Relaxed point defects in Ti4GaAs (P-6m2)

Each is one defect in a periodic cell, named by the atoms that it adds and removes. Nearby atoms may have rearranged, and its site needn't be the most stable one. Unless it was free, the lattice is the bulk crystal's, which may come from another functional.

One interstitial O atom (As8Ga8OTi32, net moment 1.3 μB), relaxed in r2SCAN with the lattice free:
49
Lattice="4.4629 7.9801 0 -8.9256 0.0001 0 0 0.0001 10.7423" pbc="T T T"
Ti -2.214 1.322 0.004
Ti -6.676 1.35 0.01
Ti -4.462 5.335 0.023
Ti 0.035 5.335 0.023
Ga -2.214 6.731 0.02
Ti -6.676 4.007 1.34
Ti -4.438 0.032 1.351
Ti 0.011 0.032 1.351
Ti -2.214 4.027 1.393
As -6.676 1.32 2.677
As -2.214 1.315 2.677
Ti -4.455 2.661 2.677
Ti 0.027 2.66 2.677
As -4.448 5.311 2.677
As 0.021 5.311 2.677
Ti -2.214 6.664 2.677
Ti 2.249 6.656 2.677
Ti -4.438 0.032 4.003
Ti 0.011 0.032 4.004
Ti -6.676 4.007 4.014
Ti -2.214 4.027 3.961
Ti -6.676 1.35 5.344
Ti -4.462 5.335 5.331
Ti 0.035 5.335 5.331
Ga -2.214 6.731 5.334
Ti -2.214 1.322 5.35
Ga -4.419 2.692 5.367
Ga -0.008 2.692 5.367
Ga 2.249 6.661 5.355
Ti -2.214 4.282 6.527
Ti -4.433 0.019 6.684
Ti 0.006 0.019 6.684
Ti -6.676 3.889 6.699
As -2.214 0.71 8.048
As -6.676 1.392 8.048
Ti -4.157 2.557 8.048
Ti -0.27 2.557 8.048
O -2.214 3.153 8.048
As -4.403 5.298 8.048
As -0.024 5.298 8.048
Ti 2.249 6.293 8.048
Ti -2.214 6.752 8.048
Ti -4.433 0.019 9.413
Ti 0.006 0.019 9.413
Ti -6.676 3.889 9.397
Ti -2.214 4.282 9.569
Ga -4.419 2.692 10.73
Ga -0.008 2.692 10.73
Ga 2.249 6.661 10.741
